Relaxed structures from a DFT study of adsorbed atomic N on the (110) surface of Mo (Im-3m); unreconstructed, with the step along [1-11], on the vicinal (5 4 -1) surface with terraces 11.5 Å wide, one N per 8.1 Å of step

They can include metastable forms, forms that only their symmetry keeps from distorting, and reference structures, such as a clean host or a free molecule. Many lattices were held, and may come from another functional.

A slab (69 Mo and 1 N atoms), relaxed in PBEsol with the first 33 atoms held:
70
Lattice="8.1268 0 0 0 11.7039 0 0 0 24.6" pbc="T T F"
Mo 0.903 7.524 5.491
Mo 3.612 7.524 5.491
Mo 6.321 7.524 5.491
Mo 1.806 10.032 5.973
Mo 4.515 10.032 5.973
Mo 7.224 10.032 5.973
Mo 0 0.836 6.456
Mo 2.709 0.836 6.456
Mo 5.418 0.836 6.456
Mo 0.903 3.344 6.939
Mo 3.612 3.344 6.939
Mo 6.321 3.344 6.939
Mo 1.806 5.852 7.421
Mo 4.515 5.852 7.421
Mo 7.224 5.852 7.421
Mo 0 8.36 7.904
Mo 2.709 8.36 7.904
Mo 5.418 8.36 7.904
Mo 0.903 10.868 8.387
Mo 3.612 10.868 8.387
Mo 6.321 10.868 8.387
Mo 1.806 1.672 8.869
Mo 4.515 1.672 8.869
Mo 7.224 1.672 8.869
Mo 0 4.18 9.352
Mo 2.709 4.18 9.352
Mo 5.418 4.18 9.352
Mo 0.903 6.688 9.835
Mo 3.612 6.688 9.835
Mo 6.321 6.688 9.835
Mo 1.806 9.196 10.317
Mo 4.515 9.196 10.317
Mo 7.224 9.196 10.317
Mo 0 0.006 10.792
Mo 2.709 0.004 10.791
Mo 5.422 0.002 10.794
Mo 0.883 2.527 11.261
Mo 3.592 2.527 11.26
Mo 6.3 2.526 11.257
Mo 1.758 5.046 11.785
Mo 4.47 5.049 11.787
Mo 7.193 5.045 11.791
Mo 2.676 7.538 12.287
Mo 8.085 7.546 12.271
Mo 5.383 7.554 12.282
Mo 0.883 10.043 12.742
Mo 3.604 10.043 12.718
Mo 6.294 10.037 12.707
Mo 1.809 0.842 13.202
Mo 4.509 0.836 13.203
Mo 7.225 0.83 13.211
Mo 5.374 3.338 13.676
Mo 8.081 3.337 13.689
Mo 2.659 3.362 13.684
Mo 6.26 5.828 14.2
Mo 3.597 5.877 14.209
Mo 0.866 5.899 14.332
Mo 4.55 8.383 14.608
Mo 1.909 8.469 14.633
Mo 7.244 8.329 14.659
Mo 5.403 10.859 15.038
Mo 8.119 10.919 15.026
Mo 2.722 10.925 15.072
Mo 0.928 1.684 15.525
Mo 3.628 1.677 15.515
Mo 6.331 1.667 15.512
N 0.546 7.4 15.584
Mo 1.783 4.063 15.927
Mo 4.509 4.09 15.918
Mo 7.167 4.059 15.932

A slab (69 Mo and 1 N atoms), relaxed in PBEsol with the first 33 atoms held:
70
Lattice="8.1268 0 0 0 11.7039 0 0 0 24.6" pbc="T T F"
Mo 0.903 7.524 5.491
Mo 3.612 7.524 5.491
Mo 6.321 7.524 5.491
Mo 1.806 10.032 5.973
Mo 4.515 10.032 5.973
Mo 7.224 10.032 5.973
Mo 0 0.836 6.456
Mo 2.709 0.836 6.456
Mo 5.418 0.836 6.456
Mo 0.903 3.344 6.939
Mo 3.612 3.344 6.939
Mo 6.321 3.344 6.939
Mo 1.806 5.852 7.421
Mo 4.515 5.852 7.421
Mo 7.224 5.852 7.421
Mo 0 8.36 7.904
Mo 2.709 8.36 7.904
Mo 5.418 8.36 7.904
Mo 0.903 10.868 8.387
Mo 3.612 10.868 8.387
Mo 6.321 10.868 8.387
Mo 1.806 1.672 8.869
Mo 4.515 1.672 8.869
Mo 7.224 1.672 8.869
Mo 0 4.18 9.352
Mo 2.709 4.18 9.352
Mo 5.418 4.18 9.352
Mo 0.903 6.688 9.835
Mo 3.612 6.688 9.835
Mo 6.321 6.688 9.835
Mo 1.806 9.196 10.317
Mo 4.515 9.196 10.317
Mo 7.224 9.196 10.317
Mo 2.702 0.002 10.794
Mo 5.409 0.006 10.803
Mo 8.124 0.006 10.796
Mo 0.886 2.523 11.27
Mo 3.594 2.523 11.262
Mo 6.307 2.53 11.263
Mo 1.773 5.047 11.784
Mo 4.479 5.042 11.784
Mo 7.186 5.043 11.778
Mo 2.678 7.545 12.269
Mo 5.379 7.542 12.27
Mo 8.097 7.536 12.271
Mo 0.884 10.035 12.731
Mo 3.596 10.04 12.74
Mo 6.308 10.034 12.734
Mo 1.808 0.833 13.231
Mo 4.527 0.836 13.186
Mo 7.219 0.842 13.211
Mo 2.693 3.348 13.697
Mo 5.397 3.347 13.695
Mo 8.106 3.371 13.711
Mo 0.908 5.907 14.195
Mo 3.613 5.883 14.223
Mo 6.322 5.881 14.215
Mo 1.816 8.355 14.583
Mo 4.534 8.374 14.575
Mo 7.245 8.365 14.585
Mo 2.693 10.889 15.026
Mo 5.406 10.908 15.051
Mo 8.1 10.867 15.062
Mo 6.318 1.668 15.526
Mo 0.835 1.595 15.567
Mo 3.609 1.688 15.593
Mo 7.264 4.147 15.91
Mo 4.59 4.188 15.91
Mo 1.878 4.101 16.008
N 2.231 2.373 16.812

A slab (69 Mo and 1 N atoms), relaxed in PBEsol with the first 33 atoms held:
70
Lattice="8.1268 0 0 0 11.7039 0 0 0 24.6" pbc="T T F"
Mo 0.903 7.524 5.491
Mo 3.612 7.524 5.491
Mo 6.321 7.524 5.491
Mo 1.806 10.032 5.973
Mo 4.515 10.032 5.973
Mo 7.224 10.032 5.973
Mo 0 0.836 6.456
Mo 2.709 0.836 6.456
Mo 5.418 0.836 6.456
Mo 0.903 3.344 6.939
Mo 3.612 3.344 6.939
Mo 6.321 3.344 6.939
Mo 1.806 5.852 7.421
Mo 4.515 5.852 7.421
Mo 7.224 5.852 7.421
Mo 0 8.36 7.904
Mo 2.709 8.36 7.904
Mo 5.418 8.36 7.904
Mo 0.903 10.868 8.387
Mo 3.612 10.868 8.387
Mo 6.321 10.868 8.387
Mo 1.806 1.672 8.869
Mo 4.515 1.672 8.869
Mo 7.224 1.672 8.869
Mo 0 4.18 9.352
Mo 2.709 4.18 9.352
Mo 5.418 4.18 9.352
Mo 0.903 6.688 9.835
Mo 3.612 6.688 9.835
Mo 6.321 6.688 9.835
Mo 1.806 9.196 10.317
Mo 4.515 9.196 10.317
Mo 7.224 9.196 10.317
Mo 2.702 0.01 10.802
Mo 5.413 0.005 10.795
Mo 8.117 0.002 10.794
Mo 0.88 2.524 11.264
Mo 3.589 2.53 11.262
Mo 6.3 2.523 11.265
Mo 1.768 5.048 11.793
Mo 4.481 5.048 11.782
Mo 7.185 5.048 11.786
Mo 2.667 7.541 12.269
Mo 5.386 7.545 12.263
Mo 8.087 7.541 12.272
Mo 0.886 10.034 12.733
Mo 3.594 10.036 12.734
Mo 6.302 10.033 12.734
Mo 1.788 0.821 13.195
Mo 4.502 0.835 13.212
Mo 7.221 0.827 13.218
Mo 2.695 3.341 13.689
Mo 8.101 3.339 13.688
Mo 5.386 3.364 13.679
Mo 0.896 5.867 14.238
Mo 3.613 5.901 14.203
Mo 6.309 5.888 14.216
Mo 1.816 8.374 14.577
Mo 4.531 8.378 14.58
Mo 7.235 8.368 14.584
Mo 2.67 10.899 15.053
Mo 5.381 10.866 15.065
Mo 8.098 10.878 15.058
Mo 6.257 1.61 15.491
Mo 3.607 1.669 15.492
Mo 0.877 1.703 15.601
Mo 4.566 4.131 15.936
Mo 7.22 4.01 15.962
Mo 1.996 4.211 15.964
N 0.597 3.183 16.903

A slab (69 Mo and 1 N atoms), relaxed in PBEsol with the first 33 atoms held:
70
Lattice="8.1268 0 0 0 11.7039 0 0 0 24.6" pbc="T T F"
Mo 0.903 7.524 5.491
Mo 3.612 7.524 5.491
Mo 6.321 7.524 5.491
Mo 1.806 10.032 5.973
Mo 4.515 10.032 5.973
Mo 7.224 10.032 5.973
Mo 0 0.836 6.456
Mo 2.709 0.836 6.456
Mo 5.418 0.836 6.456
Mo 0.903 3.344 6.939
Mo 3.612 3.344 6.939
Mo 6.321 3.344 6.939
Mo 1.806 5.852 7.421
Mo 4.515 5.852 7.421
Mo 7.224 5.852 7.421
Mo 0 8.36 7.904
Mo 2.709 8.36 7.904
Mo 5.418 8.36 7.904
Mo 0.903 10.868 8.387
Mo 3.612 10.868 8.387
Mo 6.321 10.868 8.387
Mo 1.806 1.672 8.869
Mo 4.515 1.672 8.869
Mo 7.224 1.672 8.869
Mo 0 4.18 9.352
Mo 2.709 4.18 9.352
Mo 5.418 4.18 9.352
Mo 0.903 6.688 9.835
Mo 3.612 6.688 9.835
Mo 6.321 6.688 9.835
Mo 1.806 9.196 10.317
Mo 4.515 9.196 10.317
Mo 7.224 9.196 10.317
Mo 2.71 0.002 10.803
Mo 0 11.701 10.8
Mo 5.411 11.701 10.797
Mo 0.889 2.515 11.27
Mo 3.589 2.523 11.269
Mo 6.304 2.515 11.264
Mo 1.776 5.041 11.777
Mo 4.483 5.046 11.784
Mo 7.174 5.029 11.768
Mo 2.667 7.543 12.284
Mo 5.38 7.537 12.26
Mo 8.097 7.566 12.267
Mo 0.902 10.045 12.727
Mo 6.314 10.036 12.738
Mo 3.585 10.026 12.76
Mo 1.807 0.836 13.23
Mo 4.509 0.836 13.218
Mo 7.218 0.819 13.212
Mo 5.391 3.344 13.69
Mo 8.105 3.324 13.706
Mo 2.685 3.374 13.706
Mo 0.779 5.852 14.11
Mo 6.303 5.876 14.22
Mo 3.637 5.908 14.259
Mo 4.588 8.419 14.568
Mo 7.242 8.394 14.564
Mo 1.861 8.237 14.731
Mo 0.036 10.868 15.065
Mo 2.713 10.863 15.058
Mo 5.429 10.901 15.07
Mo 0.925 1.647 15.517
Mo 6.325 1.63 15.518
Mo 3.626 1.685 15.536
N 2.094 6.407 15.603
Mo 4.591 4.052 15.942
Mo 7.234 4.066 15.913
Mo 1.879 4.363 15.904

A slab (69 Mo and 1 N atoms), relaxed in PBEsol with the first 33 atoms held:
70
Lattice="8.1268 0 0 0 11.7039 0 0 0 24.6" pbc="T T F"
Mo 0.903 7.524 5.491
Mo 3.612 7.524 5.491
Mo 6.321 7.524 5.491
Mo 1.806 10.032 5.973
Mo 4.515 10.032 5.973
Mo 7.224 10.032 5.973
Mo 0 0.836 6.456
Mo 2.709 0.836 6.456
Mo 5.418 0.836 6.456
Mo 0.903 3.344 6.939
Mo 3.612 3.344 6.939
Mo 6.321 3.344 6.939
Mo 1.806 5.852 7.421
Mo 4.515 5.852 7.421
Mo 7.224 5.852 7.421
Mo 0 8.36 7.904
Mo 2.709 8.36 7.904
Mo 5.418 8.36 7.904
Mo 0.903 10.868 8.387
Mo 3.612 10.868 8.387
Mo 6.321 10.868 8.387
Mo 1.806 1.672 8.869
Mo 4.515 1.672 8.869
Mo 7.224 1.672 8.869
Mo 0 4.18 9.352
Mo 2.709 4.18 9.352
Mo 5.418 4.18 9.352
Mo 0.903 6.688 9.835
Mo 3.612 6.688 9.835
Mo 6.321 6.688 9.835
Mo 1.806 9.196 10.317
Mo 4.515 9.196 10.317
Mo 7.224 9.196 10.317
Mo 2.703 0.007 10.792
Mo 5.415 0.01 10.795
Mo 8.124 0.012 10.794
Mo 0.882 2.533 11.263
Mo 3.591 2.528 11.266
Mo 6.302 2.533 11.268
Mo 1.758 5.057 11.794
Mo 4.472 5.052 11.788
Mo 7.197 5.059 11.792
Mo 2.653 7.537 12.275
Mo 5.366 7.554 12.258
Mo 8.078 7.556 12.261
Mo 0.885 10.045 12.73
Mo 3.593 10.041 12.73
Mo 6.308 10.038 12.728
Mo 1.8 0.848 13.213
Mo 4.509 0.833 13.199
Mo 7.217 0.848 13.214
Mo 2.705 3.36 13.673
Mo 5.39 3.356 13.696
Mo 8.104 3.366 13.692
Mo 3.596 5.871 14.22
Mo 6.265 5.91 14.176
Mo 0.87 5.92 14.36
Mo 1.811 8.4 14.566
Mo 4.516 8.387 14.571
Mo 7.21 8.402 14.566
Mo 5.413 10.903 15.049
Mo 8.11 10.892 15.048
Mo 2.698 10.899 15.055
Mo 3.621 1.642 15.509
Mo 0.907 1.679 15.511
Mo 6.314 1.654 15.523
Mo 7.205 4.192 15.911
Mo 1.996 4.03 16.016
Mo 4.565 4.096 15.965
N 0.593 5.342 16.296

A slab (69 Mo and 1 N atoms), relaxed in PBEsol with the first 33 atoms held:
70
Lattice="8.1268 0 0 0 11.7039 0 0 0 24.6" pbc="T T F"
Mo 0.903 7.524 5.491
Mo 3.612 7.524 5.491
Mo 6.321 7.524 5.491
Mo 1.806 10.032 5.973
Mo 4.515 10.032 5.973
Mo 7.224 10.032 5.973
Mo 0 0.836 6.456
Mo 2.709 0.836 6.456
Mo 5.418 0.836 6.456
Mo 0.903 3.344 6.939
Mo 3.612 3.344 6.939
Mo 6.321 3.344 6.939
Mo 1.806 5.852 7.421
Mo 4.515 5.852 7.421
Mo 7.224 5.852 7.421
Mo 0 8.36 7.904
Mo 2.709 8.36 7.904
Mo 5.418 8.36 7.904
Mo 0.903 10.868 8.387
Mo 3.612 10.868 8.387
Mo 6.321 10.868 8.387
Mo 1.806 1.672 8.869
Mo 4.515 1.672 8.869
Mo 7.224 1.672 8.869
Mo 0 4.18 9.352
Mo 2.709 4.18 9.352
Mo 5.418 4.18 9.352
Mo 0.903 6.688 9.835
Mo 3.612 6.688 9.835
Mo 6.321 6.688 9.835
Mo 1.806 9.196 10.317
Mo 4.515 9.196 10.317
Mo 7.224 9.196 10.317
Mo 2.707 0.008 10.797
Mo 5.412 0.008 10.794
Mo 8.121 0.011 10.795
Mo 0.883 2.531 11.274
Mo 3.586 2.528 11.269
Mo 6.294 2.533 11.273
Mo 1.773 5.046 11.791
Mo 4.483 5.056 11.795
Mo 7.199 5.056 11.786
Mo 2.672 7.545 12.269
Mo 5.382 7.544 12.268
Mo 8.089 7.549 12.266
Mo 0.895 10.039 12.73
Mo 3.599 10.037 12.731
Mo 6.309 10.047 12.736
Mo 1.797 0.841 13.213
Mo 4.505 0.84 13.223
Mo 7.225 0.835 13.207
Mo 5.439 3.343 13.641
Mo 2.707 3.363 13.716
Mo 8.11 3.363 13.698
Mo 0.892 5.885 14.221
Mo 3.62 5.869 14.196
Mo 6.317 5.859 14.223
Mo 1.827 8.384 14.574
Mo 4.537 8.37 14.568
Mo 7.243 8.385 14.569
Mo 5.405 10.892 15.04
Mo 2.691 10.874 15.053
Mo 8.122 10.89 15.061
Mo 0.884 1.646 15.512
Mo 3.612 1.677 15.483
Mo 6.329 1.699 15.502
Mo 1.755 4.132 16.046
Mo 4.553 4.139 16.016
Mo 7.209 4.121 15.962
N 3.165 4.568 17.186

A slab (69 Mo and 1 N atoms), relaxed in PBEsol with the first 33 atoms held:
70
Lattice="8.1268 0 0 0 11.7039 0 0 0 24.6" pbc="T T F"
Mo 0.903 7.524 5.491
Mo 3.612 7.524 5.491
Mo 6.321 7.524 5.491
Mo 1.806 10.032 5.973
Mo 4.515 10.032 5.973
Mo 7.224 10.032 5.973
Mo 0 0.836 6.456
Mo 2.709 0.836 6.456
Mo 5.418 0.836 6.456
Mo 0.903 3.344 6.939
Mo 3.612 3.344 6.939
Mo 6.321 3.344 6.939
Mo 1.806 5.852 7.421
Mo 4.515 5.852 7.421
Mo 7.224 5.852 7.421
Mo 0 8.36 7.904
Mo 2.709 8.36 7.904
Mo 5.418 8.36 7.904
Mo 0.903 10.868 8.387
Mo 3.612 10.868 8.387
Mo 6.321 10.868 8.387
Mo 1.806 1.672 8.869
Mo 4.515 1.672 8.869
Mo 7.224 1.672 8.869
Mo 0 4.18 9.352
Mo 2.709 4.18 9.352
Mo 5.418 4.18 9.352
Mo 0.903 6.688 9.835
Mo 3.612 6.688 9.835
Mo 6.321 6.688 9.835
Mo 1.806 9.196 10.317
Mo 4.515 9.196 10.317
Mo 7.224 9.196 10.317
Mo 2.705 0.001 10.804
Mo 5.407 -0.001 10.791
Mo 8.121 0.007 10.792
Mo 0.885 2.525 11.258
Mo 3.589 2.522 11.262
Mo 6.303 2.516 11.263
Mo 1.765 5.045 11.786
Mo 4.479 5.043 11.788
Mo 7.184 5.045 11.785
Mo 2.673 7.53 12.245
Mo 5.376 7.546 12.273
Mo 8.092 7.541 12.278
Mo 0.884 10.038 12.729
Mo 3.591 10.022 12.748
Mo 6.306 10.044 12.744
Mo 1.79 0.84 13.227
Mo 4.505 0.836 13.212
Mo 7.198 0.849 13.188
Mo 8.085 3.346 13.691
Mo 2.673 3.36 13.691
Mo 5.374 3.354 13.691
Mo 0.894 5.867 14.215
Mo 3.592 5.885 14.211
Mo 6.31 5.871 14.22
Mo 7.18 8.321 14.572
Mo 4.514 8.377 14.571
Mo 1.789 8.375 14.656
Mo 0.002 10.848 15.13
Mo 2.751 10.923 15.119
Mo 5.412 10.895 15.074
Mo 6.328 1.635 15.506
Mo 0.929 1.681 15.493
Mo 3.628 1.677 15.535
Mo 1.808 4.13 15.922
Mo 4.51 4.111 15.915
Mo 7.214 4.09 15.91
N 1.33 9.733 16.001
